Relaxed structures from a DFT study of an adlayer of atomic Mo on Si-terminated Mo5Si3(110)

They can include metastable forms and reference structures, such as a clean host or a free molecule. Learned potentials proposed many of the starting structures, and made any amorphous part.

A slab (Mo42Si24), relaxed in rev-vdW-DF2 with the first 21 atoms held:
66
Lattice="10.0396 0 0 -0.743 10.012 0 0 0 22.5" pbc="T T F"
Si 9.141 0.834 6
Si 7.344 2.503 6
Si 5.547 4.172 6
Si 3.75 5.84 6
Si 1.953 7.509 6
Si 0.156 9.178 6
Mo 6.842 0.161 7.01
Mo 1.4 1.508 7.01
Mo 3.248 3.498 7.01
Mo 7.846 4.845 7.01
Mo -0.346 6.835 7.01
Mo 4.251 8.183 7.01
Si 4.121 0.834 7.129
Si 0.527 4.172 7.129
Si 6.973 7.509 7.129
Mo 8.93 2.409 8.058
Mo 5.758 2.597 8.058
Mo 5.335 5.746 8.058
Mo 2.164 5.935 8.058
Mo 1.741 9.083 8.058
Mo 8.61 9.272 8.058
Mo 5.013 0.014 9.433
Si 0.772 0.832 9.368
Si 7.465 0.832 9.374
Mo 3.237 1.663 9.433
Mo 1.419 3.351 9.433
Si 3.871 4.169 9.375
Si 7.218 4.169 9.368
Mo -0.357 5 9.433
Mo 7.864 6.689 9.433
Si 0.277 7.506 9.375
Si 3.624 7.506 9.368
Mo 6.088 8.338 9.433
Mo 8.896 2.373 10.76
Mo 5.792 2.633 10.779
Mo 5.302 5.71 10.76
Mo 2.197 5.971 10.779
Mo 1.708 9.048 10.76
Mo 8.643 9.308 10.779
Si 4.122 0.834 11.702
Si 0.528 4.172 11.703
Si 6.973 7.509 11.703
Mo 6.889 0.211 11.808
Mo 1.388 1.495 11.757
Mo 3.295 3.548 11.809
Mo 7.834 4.832 11.756
Mo -0.299 6.886 11.809
Mo 4.239 8.17 11.757
Si 9.195 0.872 12.912
Si 7.377 2.559 12.912
Si 5.601 4.209 12.912
Si 3.783 5.897 12.912
Si 2.007 7.546 12.912
Si 0.189 9.234 12.912
Mo 5.057 1.843 13.745
Mo 9.664 3.201 13.748
Mo 1.463 5.181 13.745
Mo 6.07 6.537 13.748
Mo 7.909 8.518 13.744
Mo 2.476 9.875 13.748
Mo 2.224 2.396 13.969
Mo 8.669 5.732 13.968
Mo 5.075 9.069 13.969
Mo 7.405 0.767 14.663
Mo 3.812 4.104 14.663
Mo 0.218 7.442 14.663

A slab (Mo45Si24), relaxed in rev-vdW-DF2 with the first 21 atoms held:
69
Lattice="10.0396 0 0 -0.743 10.012 0 0 0 22.5" pbc="T T F"
Si 9.141 0.834 6
Si 7.344 2.503 6
Si 5.547 4.172 6
Si 3.75 5.84 6
Si 1.953 7.509 6
Si 0.156 9.178 6
Mo 6.842 0.161 7.01
Mo 1.4 1.508 7.01
Mo 3.248 3.498 7.01
Mo 7.846 4.845 7.01
Mo -0.346 6.835 7.01
Mo 4.251 8.183 7.01
Si 4.121 0.834 7.129
Si 0.527 4.172 7.129
Si 6.973 7.509 7.129
Mo 8.93 2.409 8.058
Mo 5.758 2.597 8.058
Mo 5.335 5.746 8.058
Mo 2.164 5.935 8.058
Mo 1.741 9.083 8.058
Mo 8.61 9.272 8.058
Mo 5.014 0.005 9.439
Si 0.782 0.837 9.399
Si 7.459 0.825 9.409
Mo 3.229 1.663 9.421
Mo 1.421 3.342 9.428
Si 3.872 4.165 9.399
Si 7.222 4.179 9.399
Mo -0.366 5.001 9.428
Mo 7.865 6.68 9.421
Si 0.273 7.506 9.399
Si 3.635 7.518 9.409
Mo 6.08 8.338 9.439
Mo 8.913 2.39 10.742
Mo 2.181 5.953 10.742
Mo 5.779 2.604 10.755
Mo 5.316 5.739 10.755
Mo 1.736 9.062 10.755
Mo 8.616 9.293 10.755
Si 4.109 0.846 11.736
Si 0.527 4.171 11.728
Si 6.986 7.497 11.736
Mo 6.783 0.096 11.923
Mo 1.432 1.531 11.855
Mo 3.228 3.465 11.855
Mo 7.867 4.878 11.855
Mo -0.377 6.812 11.855
Mo 4.311 8.246 11.922
Si 9.151 0.84 12.726
Si 7.349 2.513 12.726
Si 3.745 5.83 12.726
Si 1.944 7.503 12.726
Si 5.547 4.171 12.752
Si 0.156 9.178 12.752
Mo 5.112 1.868 13.803
Mo 9.597 3.127 13.795
Mo 1.498 5.216 13.795
Mo 5.983 6.475 13.803
Mo 7.931 8.573 13.803
Mo 2.421 9.782 13.803
Mo 2.346 2.483 14.171
Mo 8.749 5.86 14.173
Mo 5.176 9.178 14.467
Mo 0.615 0.697 14.676
Mo 7.576 0.95 14.651
Mo 7.097 4.003 14.676
Mo 3.998 4.341 14.676
Mo 3.519 7.393 14.651
Mo 0.44 7.646 14.676

A slab (Mo45Si24), relaxed in rev-vdW-DF2 with the first 21 atoms held:
69
Lattice="10.0396 0 0 -0.743 10.012 0 0 0 22.5" pbc="T T F"
Si 9.141 0.834 6
Si 7.344 2.503 6
Si 5.547 4.172 6
Si 3.75 5.84 6
Si 1.953 7.509 6
Si 0.156 9.178 6
Mo 6.842 0.161 7.01
Mo 1.4 1.508 7.01
Mo 3.248 3.498 7.01
Mo 7.846 4.845 7.01
Mo -0.346 6.835 7.01
Mo 4.251 8.183 7.01
Si 4.121 0.834 7.129
Si 0.527 4.172 7.129
Si 6.973 7.509 7.129
Mo 8.93 2.409 8.058
Mo 5.758 2.597 8.058
Mo 5.335 5.746 8.058
Mo 2.164 5.935 8.058
Mo 1.741 9.083 8.058
Mo 8.61 9.272 8.058
Mo 5.014 0.005 9.419
Si 0.78 0.844 9.409
Si 7.463 0.83 9.396
Mo 3.228 1.664 9.436
Mo 1.421 3.341 9.426
Si 3.864 4.166 9.408
Si 7.229 4.177 9.408
Mo -0.368 5.002 9.425
Mo 7.866 6.679 9.436
Si 0.274 7.499 9.408
Si 3.63 7.513 9.396
Mo 6.079 8.338 9.419
Mo 5.765 2.623 10.749
Mo 5.327 5.72 10.748
Mo 1.715 9.073 10.748
Mo 8.635 9.281 10.748
Mo 8.917 2.396 10.755
Mo 2.176 5.947 10.755
Si 4.136 0.819 11.727
Si 0.527 4.171 11.716
Si 6.956 7.523 11.726
Mo 6.821 0.138 11.839
Mo 4.271 8.205 11.839
Mo 1.452 1.575 11.914
Mo 3.185 3.442 11.913
Mo 7.908 4.9 11.913
Mo -0.397 6.769 11.913
Si 9.132 0.831 12.737
Si 7.341 2.493 12.739
Si 5.547 4.172 12.723
Si 3.751 5.849 12.738
Si 1.962 7.512 12.739
Si 0.154 9.177 12.723
Mo 5.079 1.888 13.795
Mo 9.603 3.133 13.789
Mo 1.491 5.209 13.788
Mo 6.012 6.456 13.794
Mo 7.95 8.543 13.795
Mo 2.396 9.812 13.795
Mo 5.173 9.179 14.122
Mo 2.322 2.504 14.441
Mo 8.77 5.839 14.436
Mo 0.678 0.71 14.65
Mo 7.103 4.068 14.649
Mo 3.989 4.275 14.649
Mo 0.375 7.632 14.65
Mo 7.618 0.993 14.674
Mo 3.478 7.347 14.675

A slab (Mo45Si24), relaxed in rev-vdW-DF2 with the first 21 atoms held:
69
Lattice="10.0396 0 0 -0.743 10.012 0 0 0 22.5" pbc="T T F"
Si 9.141 0.834 6
Si 7.344 2.503 6
Si 5.547 4.172 6
Si 3.75 5.84 6
Si 1.953 7.509 6
Si 0.156 9.178 6
Mo 6.842 0.161 7.01
Mo 1.4 1.508 7.01
Mo 3.248 3.498 7.01
Mo 7.846 4.845 7.01
Mo -0.346 6.835 7.01
Mo 4.251 8.183 7.01
Si 4.121 0.834 7.129
Si 0.527 4.172 7.129
Si 6.973 7.509 7.129
Mo 8.93 2.409 8.058
Mo 5.758 2.597 8.058
Mo 5.335 5.746 8.058
Mo 2.164 5.935 8.058
Mo 1.741 9.083 8.058
Mo 8.61 9.272 8.058
Si 0.767 0.834 9.334
Si 7.204 4.168 9.329
Si 3.604 7.495 9.312
Mo 5.026 0.021 9.407
Si 7.454 0.829 9.437
Mo 3.252 1.676 9.421
Mo 1.428 3.368 9.431
Si 3.874 4.168 9.432
Mo -0.35 5.003 9.43
Mo 7.874 6.693 9.425
Si 0.28 7.495 9.448
Mo 6.099 8.338 9.414
Mo 5.325 5.727 10.75
Mo 8.916 2.383 10.751
Mo 5.814 2.682 10.828
Mo 2.234 5.984 10.839
Mo 1.715 9.094 10.758
Mo 8.654 9.314 10.795
Mo 1.42 1.544 11.647
Mo 7.894 4.851 11.636
Mo 4.29 8.224 11.579
Si 4.179 0.838 11.704
Si 7.015 7.497 11.725
Si 0.562 4.159 11.764
Mo 6.869 0.166 11.97
Mo 3.276 3.523 11.972
Mo -0.317 6.852 11.986
Si 3.908 5.989 12.916
Si 2.094 7.71 12.869
Si 0.27 9.302 12.938
Si 9.32 1.021 12.96
Si 7.533 2.636 12.979
Si 5.719 4.386 12.973
Mo 5.193 2.018 13.685
Mo 1.629 5.388 13.733
Mo 8.005 8.665 13.71
Mo 2.791 1.063 13.904
Mo 5.57 7.652 13.901
Mo 9.179 4.476 13.977
Mo 7.465 6.074 14.044
Mo 1.118 2.756 14.092
Mo 3.869 9.345 14.065
Mo 7.099 0.479 14.531
Mo 3.614 3.881 14.484
Mo -0.066 7.172 14.635
Mo 8.936 2.25 15.117
Mo 2.851 7.368 15.218
Mo 1.153 9.155 15.349

A slab (Mo46Si24), relaxed in rev-vdW-DF2 with the first 21 atoms held:
70
Lattice="10.0396 0 0 -0.743 10.012 0 0 0 22.5" pbc="T T F"
Si 9.141 0.834 6
Si 7.344 2.503 6
Si 5.547 4.172 6
Si 3.75 5.84 6
Si 1.953 7.509 6
Si 0.156 9.178 6
Mo 6.842 0.161 7.01
Mo 1.4 1.508 7.01
Mo 3.248 3.498 7.01
Mo 7.846 4.845 7.01
Mo -0.346 6.835 7.01
Mo 4.251 8.183 7.01
Si 4.121 0.834 7.129
Si 0.527 4.172 7.129
Si 6.973 7.509 7.129
Mo 8.93 2.409 8.058
Mo 5.758 2.597 8.058
Mo 5.335 5.746 8.058
Mo 2.164 5.935 8.058
Mo 1.741 9.083 8.058
Mo 8.61 9.272 8.058
Si 3.877 4.196 9.307
Si 0.781 0.837 9.416
Si 7.486 0.82 9.43
Mo 3.226 1.659 9.38
Mo 1.415 3.345 9.405
Si 7.221 4.174 9.422
Mo 9.663 4.998 9.445
Mo 7.859 6.665 9.416
Si 0.242 7.521 9.418
Si 3.646 7.506 9.424
Mo 6.076 8.339 9.419
Mo 4.283 10.009 9.416
Mo 2.147 5.965 10.733
Mo 8.935 2.377 10.801
Mo 5.787 2.59 10.755
Mo 5.283 5.689 10.819
Mo 1.721 9.064 10.767
Mo 8.625 9.328 10.822
Si 4.121 0.83 11.648
Mo 3.26 3.475 11.606
Si 6.956 7.485 11.642
Si 0.546 4.168 11.736
Mo 6.78 0.07 11.945
Mo 1.481 1.58 11.902
Mo 7.832 4.87 11.925
Mo -0.455 6.811 11.92
Mo 4.3 8.166 11.939
Si 7.318 2.485 12.718
Si 1.901 7.476 12.727
Si 0.193 9.251 12.819
Si 5.463 4.097 12.881
Si 3.595 5.686 12.872
Si 9.167 0.879 12.959
Mo 5.971 6.458 13.749
Mo 7.833 8.526 13.75
Mo 2.672 9.63 13.719
Mo 4.879 1.811 13.83
Mo 9.661 3.196 13.855
Mo 1.071 5.444 13.93
Mo 2.797 3.458 14.08
Mo 8.578 5.957 14.3
Mo 1.454 1.253 14.453
Mo 5.192 9.037 14.469
Mo 7.261 1.084 14.733
Mo 7.205 3.879 14.747
Mo 3.371 7.252 14.747
Mo 0.433 7.921 14.805
Mo 4.704 4.834 15.197
Mo 9.594 0.057 15.411

A slab (Mo46Si24), relaxed in rev-vdW-DF2 with the first 21 atoms held:
70
Lattice="10.0396 0 0 -0.743 10.012 0 0 0 22.5" pbc="T T F"
Si 9.141 0.834 6
Si 7.344 2.503 6
Si 5.547 4.172 6
Si 3.75 5.84 6
Si 1.953 7.509 6
Si 0.156 9.178 6
Mo 6.842 0.161 7.01
Mo 1.4 1.508 7.01
Mo 3.248 3.498 7.01
Mo 7.846 4.845 7.01
Mo -0.346 6.835 7.01
Mo 4.251 8.183 7.01
Si 4.121 0.834 7.129
Si 0.527 4.172 7.129
Si 6.973 7.509 7.129
Mo 8.93 2.409 8.058
Mo 5.758 2.597 8.058
Mo 5.335 5.746 8.058
Mo 2.164 5.935 8.058
Mo 1.741 9.083 8.058
Mo 8.61 9.272 8.058
Si 0.788 0.832 9.414
Si 7.458 0.828 9.412
Mo 3.221 1.667 9.41
Mo 1.42 3.343 9.443
Si 3.867 4.162 9.412
Si 7.221 4.174 9.388
Mo -0.364 5 9.422
Mo 7.864 6.682 9.422
Si 0.272 7.502 9.389
Si 3.622 7.523 9.414
Mo 6.08 8.339 9.442
Mo 4.275 10.01 9.41
Mo 8.943 2.379 10.743
Mo 5.303 5.758 10.744
Mo 1.708 9.049 10.747
Mo 5.76 2.6 10.755
Mo 2.185 5.941 10.756
Mo 8.613 9.295 10.756
Si 4.106 0.818 11.663
Si 0.505 4.194 11.74
Si 6.995 7.49 11.74
Mo 7.866 4.868 11.802
Mo -0.36 6.821 11.822
Mo 6.785 0.102 11.922
Mo 1.476 1.563 11.925
Mo 3.193 3.437 11.922
Mo 4.3 8.263 11.925
Si 9.142 0.838 12.742
Si 7.367 2.529 12.72
Si 5.571 4.197 12.721
Si 3.752 5.841 12.742
Si 1.934 7.501 12.76
Si 0.147 9.16 12.761
Mo 2.418 9.814 13.747
Mo 5.071 1.858 13.769
Mo 9.651 3.115 13.825
Mo 1.537 5.176 13.824
Mo 5.985 6.519 13.826
Mo 7.898 8.591 13.824
Mo 8.769 5.841 14.066
Mo 2.348 2.494 14.494
Mo 5.165 9.201 14.496
Mo 0.664 0.734 14.67
Mo 7.589 1.055 14.705
Mo 4.084 4.31 14.705
Mo 3.533 7.392 14.669
Mo 0.387 7.625 14.683
Mo 6.972 3.904 14.765
Mo 5.565 2.387 16.059

A slab (Mo46Si24), relaxed in rev-vdW-DF2 with the first 21 atoms held:
70
Lattice="10.0396 0 0 -0.743 10.012 0 0 0 22.5" pbc="T T F"
Si 9.141 0.834 6
Si 7.344 2.503 6
Si 5.547 4.172 6
Si 3.75 5.84 6
Si 1.953 7.509 6
Si 0.156 9.178 6
Mo 6.842 0.161 7.01
Mo 1.4 1.508 7.01
Mo 3.248 3.498 7.01
Mo 7.846 4.845 7.01
Mo -0.346 6.835 7.01
Mo 4.251 8.183 7.01
Si 4.121 0.834 7.129
Si 0.527 4.172 7.129
Si 6.973 7.509 7.129
Mo 8.93 2.409 8.058
Mo 5.758 2.597 8.058
Mo 5.335 5.746 8.058
Mo 2.164 5.935 8.058
Mo 1.741 9.083 8.058
Mo 8.61 9.272 8.058
Si 7.471 0.859 9.306
Mo 5.009 0.008 9.406
Si 0.776 0.837 9.422
Mo 3.218 1.661 9.445
Mo 1.414 3.327 9.416
Si 3.837 4.183 9.418
Si 7.24 4.169 9.424
Mo -0.37 5.001 9.419
Mo 7.878 6.671 9.415
Si 0.297 7.494 9.43
Si 3.632 7.511 9.416
Mo 6.077 8.334 9.38
Mo 5.742 2.627 10.733
Mo 8.877 2.352 10.819
Mo 5.315 5.727 10.767
Mo 2.18 5.99 10.822
Mo 1.746 9.051 10.801
Mo 8.639 9.265 10.755
Mo 6.855 0.136 11.606
Si 0.511 4.147 11.642
Si 6.973 7.504 11.648
Si 4.14 0.83 11.736
Mo 1.386 1.532 11.925
Mo 3.141 3.474 11.918
Mo 7.894 4.828 11.938
Mo -0.408 6.744 11.945
Mo 4.332 8.254 11.902
Si 5.497 4.138 12.726
Si 0.13 9.159 12.718
Si 3.787 5.914 12.819
Si 9.058 0.759 12.881
Si 7.189 2.347 12.873
Si 1.979 7.553 12.96
Mo 9.565 3.121 13.749
Mo 6.266 6.293 13.718
Mo 1.387 5.189 13.75
Mo 7.732 8.485 13.83
Mo 4.666 2.105 13.929
Mo 2.473 9.871 13.854
Mo 6.391 0.119 14.079
Mo 2.132 2.618 14.298
Mo 8.786 5.699 14.469
Mo 4.306 7.927 14.454
Mo 0.76 0.54 14.748
Mo 6.964 3.915 14.748
Mo 0.073 7.757 14.733
Mo 4.029 4.58 14.803
Mo 8.3 1.494 15.197
Mo 2.406 6.727 15.411

A slab (Mo46Si24), relaxed in rev-vdW-DF2 with the first 21 atoms held:
70
Lattice="10.0396 0 0 -0.743 10.012 0 0 0 22.5" pbc="T T F"
Si 9.141 0.834 6
Si 7.344 2.503 6
Si 5.547 4.172 6
Si 3.75 5.84 6
Si 1.953 7.509 6
Si 0.156 9.178 6
Mo 6.842 0.161 7.01
Mo 1.4 1.508 7.01
Mo 3.248 3.498 7.01
Mo 7.846 4.845 7.01
Mo -0.346 6.835 7.01
Mo 4.251 8.183 7.01
Si 4.121 0.834 7.129
Si 0.527 4.172 7.129
Si 6.973 7.509 7.129
Mo 8.93 2.409 8.058
Mo 5.758 2.597 8.058
Mo 5.335 5.746 8.058
Mo 2.164 5.935 8.058
Mo 1.741 9.083 8.058
Mo 8.61 9.272 8.058
Si 0.771 0.81 9.307
Mo 5.024 0.008 9.445
Si 7.466 0.832 9.422
Mo 3.233 1.661 9.406
Mo 1.422 3.347 9.38
Si 3.866 4.17 9.417
Si 7.202 4.186 9.43
Mo 9.661 5.01 9.415
Mo 7.869 6.679 9.42
Si 0.26 7.512 9.423
Si 3.662 7.498 9.418
Mo 6.086 8.353 9.416
Mo 1.756 9.053 10.734
Mo 8.899 2.416 10.756
Mo 5.753 2.631 10.8
Mo 5.32 5.69 10.823
Mo 2.184 5.954 10.767
Mo 8.661 9.328 10.82
Mo 1.387 1.532 11.606
Si 0.526 4.177 11.648
Si 6.986 7.534 11.643
Si 4.103 0.838 11.737
Mo 6.855 0.139 11.923
Mo 3.165 3.427 11.902
Mo 7.907 4.935 11.945
Mo -0.396 6.851 11.938
Mo 4.356 8.204 11.917
Si 7.368 2.52 12.72
Si 2.002 7.54 12.727
Si 3.712 5.767 12.819
Si 9.224 0.91 12.881
Si 0.308 9.332 12.871
Si 5.52 4.125 12.959
Mo 1.232 5.387 13.719
Mo 7.974 8.561 13.749
Mo -0.234 3.196 13.83
Mo 6.112 6.489 13.751
Mo 5.026 1.808 13.855
Mo 2.826 9.575 13.927
Mo 1.85 1.548 14.08
Mo 5.364 9.058 14.288
Mo 3.19 3.754 14.454
Mo 8.753 5.981 14.469
Mo 7.482 1.125 14.748
Mo 7.426 3.923 14.734
Mo 0.531 7.768 14.747
Mo 3.471 7.096 14.804
Mo 9.979 0.176 15.199
Mo 5.092 4.946 15.411

A slab (Mo48Si24), relaxed in rev-vdW-DF2 with the first 21 atoms held:
72
Lattice="10.0396 0 0 -0.743 10.012 0 0 0 22.5" pbc="T T F"
Si 9.141 0.834 6
Si 7.344 2.503 6
Si 5.547 4.172 6
Si 3.75 5.84 6
Si 1.953 7.509 6
Si 0.156 9.178 6
Mo 6.842 0.161 7.01
Mo 1.4 1.508 7.01
Mo 3.248 3.498 7.01
Mo 7.846 4.845 7.01
Mo -0.346 6.835 7.01
Mo 4.251 8.183 7.01
Si 4.121 0.834 7.129
Si 0.527 4.172 7.129
Si 6.973 7.509 7.129
Mo 8.93 2.409 8.058
Mo 5.758 2.597 8.058
Mo 5.335 5.746 8.058
Mo 2.164 5.935 8.058
Mo 1.741 9.083 8.058
Mo 8.61 9.272 8.058
Si 0.767 0.822 9.332
Si 7.212 4.16 9.331
Si 3.618 7.497 9.331
Mo 5.024 0.029 9.42
Si 7.461 0.827 9.441
Mo 3.251 1.672 9.418
Mo 1.43 3.366 9.42
Si 3.867 4.165 9.441
Mo -0.343 5.009 9.418
Mo 7.876 6.704 9.42
Si 0.273 7.502 9.441
Mo 6.102 8.347 9.418
Mo 8.923 2.401 10.735
Mo 5.329 5.738 10.735
Mo 1.735 9.075 10.735
Mo 5.805 2.656 10.845
Mo 2.211 5.994 10.845
Mo 8.656 9.331 10.845
Mo 1.436 1.573 11.624
Mo 7.881 4.91 11.624
Mo 4.287 8.248 11.624
Si 4.135 0.842 11.739
Si 0.54 4.179 11.739
Si 6.985 7.516 11.739
Mo 6.848 0.155 11.957
Mo 3.254 3.492 11.956
Mo -0.34 6.829 11.956
Si 7.507 2.635 12.863
Si 3.913 5.972 12.862
Si 0.319 9.309 12.862
Si 9.266 1.017 12.955
Si 5.672 4.354 12.955
Si 2.077 7.691 12.955
Mo 5.245 1.967 13.718
Mo 1.651 5.304 13.718
Mo 8.097 8.641 13.718
Mo 2.665 1.073 14.003
Mo 9.11 4.411 14.002
Mo 5.516 7.748 14.002
Mo 0.935 2.712 14.053
Mo 7.38 6.048 14.053
Mo 3.786 9.386 14.053
Mo 7.273 0.502 14.653
Mo 3.678 3.839 14.654
Mo 0.084 7.176 14.653
Mo 0.37 0.103 15.187
Mo 6.815 3.441 15.186
Mo 3.222 6.778 15.186
Mo 8.813 2.109 15.726
Mo 5.219 5.447 15.728
Mo 1.624 8.784 15.727

A slab (Mo48Si24), relaxed in rev-vdW-DF2 with the first 21 atoms held:
72
Lattice="10.0396 0 0 -0.743 10.012 0 0 0 22.5" pbc="T T F"
Si 9.141 0.834 6
Si 7.344 2.503 6
Si 5.547 4.172 6
Si 3.75 5.84 6
Si 1.953 7.509 6
Si 0.156 9.178 6
Mo 6.842 0.161 7.01
Mo 1.4 1.508 7.01
Mo 3.248 3.498 7.01
Mo 7.846 4.845 7.01
Mo -0.346 6.835 7.01
Mo 4.251 8.183 7.01
Si 4.121 0.834 7.129
Si 0.527 4.172 7.129
Si 6.973 7.509 7.129
Mo 8.93 2.409 8.058
Mo 5.758 2.597 8.058
Mo 5.335 5.746 8.058
Mo 2.164 5.935 8.058
Mo 1.741 9.083 8.058
Mo 8.61 9.272 8.058
Si 0.763 0.824 9.331
Si 7.211 4.16 9.332
Si 3.616 7.498 9.33
Mo 5.022 0.029 9.419
Si 7.461 0.827 9.441
Mo 3.251 1.673 9.42
Mo 1.428 3.366 9.419
Si 3.867 4.163 9.44
Mo -0.343 5.011 9.42
Mo 7.873 6.703 9.42
Si 0.271 7.501 9.44
Mo 6.103 8.348 9.419
Mo 8.921 2.399 10.735
Mo 5.326 5.736 10.734
Mo 1.732 9.073 10.732
Mo 5.808 2.651 10.848
Mo 2.214 5.989 10.848
Mo 8.66 9.325 10.848
Mo 1.449 1.559 11.622
Mo 7.894 4.896 11.624
Mo 4.301 8.234 11.621
Si 4.127 0.84 11.741
Si 0.533 4.179 11.741
Si 6.978 7.516 11.741
Mo 6.841 0.16 11.954
Mo 3.247 3.497 11.953
Mo -0.348 6.835 11.953
Si 9.258 1.01 12.904
Si 7.511 2.634 12.91
Si 5.664 4.347 12.902
Si 3.917 5.972 12.909
Si 2.071 7.685 12.902
Si 0.323 9.309 12.906
Mo 5.2 2.002 13.718
Mo 1.608 5.341 13.718
Mo 8.054 8.677 13.718
Mo 2.643 1.098 14.03
Mo 0.898 2.721 14.026
Mo 9.09 4.44 14.03
Mo 7.343 6.058 14.028
Mo 5.495 7.776 14.03
Mo 3.748 9.394 14.027
Mo 7.214 0.57 14.657
Mo 3.621 3.905 14.657
Mo 0.027 7.245 14.659
Mo 0.21 0.239 15.176
Mo 6.652 3.578 15.176
Mo 3.059 6.916 15.177
Mo 8.716 2.188 15.742
Mo 5.121 5.526 15.747
Mo 1.528 8.862 15.752

A slab (Mo48Si24), relaxed in rev-vdW-DF2 with the first 21 atoms held:
72
Lattice="10.0396 0 0 -0.743 10.012 0 0 0 22.5" pbc="T T F"
Si 9.141 0.834 6
Si 7.344 2.503 6
Si 5.547 4.172 6
Si 3.75 5.84 6
Si 1.953 7.509 6
Si 0.156 9.178 6
Mo 6.842 0.161 7.01
Mo 1.4 1.508 7.01
Mo 3.248 3.498 7.01
Mo 7.846 4.845 7.01
Mo -0.346 6.835 7.01
Mo 4.251 8.183 7.01
Si 4.121 0.834 7.129
Si 0.527 4.172 7.129
Si 6.973 7.509 7.129
Mo 8.93 2.409 8.058
Mo 5.758 2.597 8.058
Mo 5.335 5.746 8.058
Mo 2.164 5.935 8.058
Mo 1.741 9.083 8.058
Mo 8.61 9.272 8.058
Si 7.444 0.869 9.327
Si 3.9 4.2 9.33
Si 0.315 7.489 9.327
Mo 3.234 1.657 9.442
Mo 1.412 3.348 9.441
Mo 9.661 4.963 9.425
Mo 7.841 6.664 9.428
Mo 6.066 8.313 9.428
Mo 4.235 10.002 9.425
Si 0.814 0.877 9.453
Si 7.211 4.184 9.451
Si 3.639 7.501 9.45
Mo 8.62 9.282 10.605
Mo 8.887 2.374 10.822
Mo 5.777 2.603 10.765
Mo 5.304 5.713 10.85
Mo 2.168 5.954 10.761
Mo 1.709 9.038 10.824
Mo 6.792 0.091 11.618
Mo 3.226 3.474 11.606
Mo -0.411 6.778 11.62
Si 4.113 0.805 11.776
Si 0.498 4.163 11.777
Si 7 7.539 11.779
Mo 7.855 4.828 12.002
Mo 4.234 8.193 12.001
Mo 1.438 1.55 12.127
Si 8.963 0.644 12.706
Si -0.024 8.986 12.71
Si 7.208 2.361 12.931
Si 5.474 4.047 12.903
Si 3.629 5.756 12.894
Si 1.822 7.364 12.93
Mo 5.923 6.389 13.745
Mo 9.564 2.86 13.795
Mo 2.14 9.752 13.793
Mo 5.613 0.556 14.03
Mo 3.88 2.326 14.03
Mo 2.031 4.042 14.034
Mo 0.142 5.639 14.035
Mo 8.457 7.278 14.096
Mo 6.636 8.975 14.098
Mo 7.551 4.476 14.648
Mo 3.899 7.866 14.651
Mo 0.003 0.013 14.78
Mo 1.706 1.834 15.186
Mo 4.434 4.805 15.167
Mo 7.897 1.542 15.261
Mo 0.944 7.999 15.257
Mo 5.954 2.869 15.771
Mo 2.407 6.16 15.793

A slab (Mo50Si24), relaxed in rev-vdW-DF2 with the first 21 atoms held:
74
Lattice="10.0396 0 0 -0.743 10.012 0 0 0 22.5" pbc="T T F"
Si 9.141 0.834 6
Si 7.344 2.503 6
Si 5.547 4.172 6
Si 3.75 5.84 6
Si 1.953 7.509 6
Si 0.156 9.178 6
Mo 6.842 0.161 7.01
Mo 1.4 1.508 7.01
Mo 3.248 3.498 7.01
Mo 7.846 4.845 7.01
Mo -0.346 6.835 7.01
Mo 4.251 8.183 7.01
Si 4.121 0.834 7.129
Si 0.527 4.172 7.129
Si 6.973 7.509 7.129
Mo 8.93 2.409 8.058
Mo 5.758 2.597 8.058
Mo 5.335 5.746 8.058
Mo 2.164 5.935 8.058
Mo 1.741 9.083 8.058
Mo 8.61 9.272 8.058
Mo 5.021 -0.001 9.405
Si 0.788 0.839 9.42
Si 7.46 0.824 9.417
Mo 3.223 1.672 9.401
Mo 1.425 3.34 9.419
Si 3.866 4.165 9.425
Si 7.234 4.188 9.406
Mo -0.369 5.005 9.408
Mo 7.87 6.685 9.419
Si 0.271 7.498 9.41
Si 3.631 7.525 9.418
Mo 6.082 8.343 9.43
Mo 8.937 2.384 10.739
Mo 5.774 2.617 10.725
Mo 5.324 5.761 10.746
Mo 2.182 5.938 10.748
Mo 1.712 9.068 10.752
Mo 8.618 9.297 10.753
Si 4.108 0.825 11.619
Si 0.524 4.161 11.674
Si 6.986 7.522 11.712
Mo 6.788 0.097 11.927
Mo 1.447 1.548 11.934
Mo 3.194 3.436 11.945
Mo 7.88 4.88 11.876
Mo -0.375 6.816 11.89
Mo 4.296 8.235 11.928
Si 7.372 2.516 12.729
Si 5.573 4.193 12.735
Si 9.13 0.827 12.766
Si 3.755 5.841 12.764
Si 1.956 7.511 12.757
Si 0.129 9.155 12.793
Mo 5.084 1.87 13.643
Mo 9.6 3.147 13.831
Mo 1.48 5.185 13.789
Mo 6.044 6.47 13.849
Mo 7.875 8.553 13.826
Mo 2.431 9.85 13.768
Mo 8.748 5.849 14.219
Mo 5.115 9.175 14.551
Mo 2.296 2.416 14.664
Mo 0.532 0.614 14.842
Mo 7.609 1.054 14.783
Mo 7.012 3.895 14.815
Mo 0.537 7.706 14.804
Mo 4.137 4.386 14.857
Mo 3.372 7.23 14.894
Mo 4.494 1.451 15.857
Mo 9.195 2.567 16.085
Mo 2.121 5.267 16.078
Mo 5.334 6.087 16.137
Mo 2.044 9.54 16.073
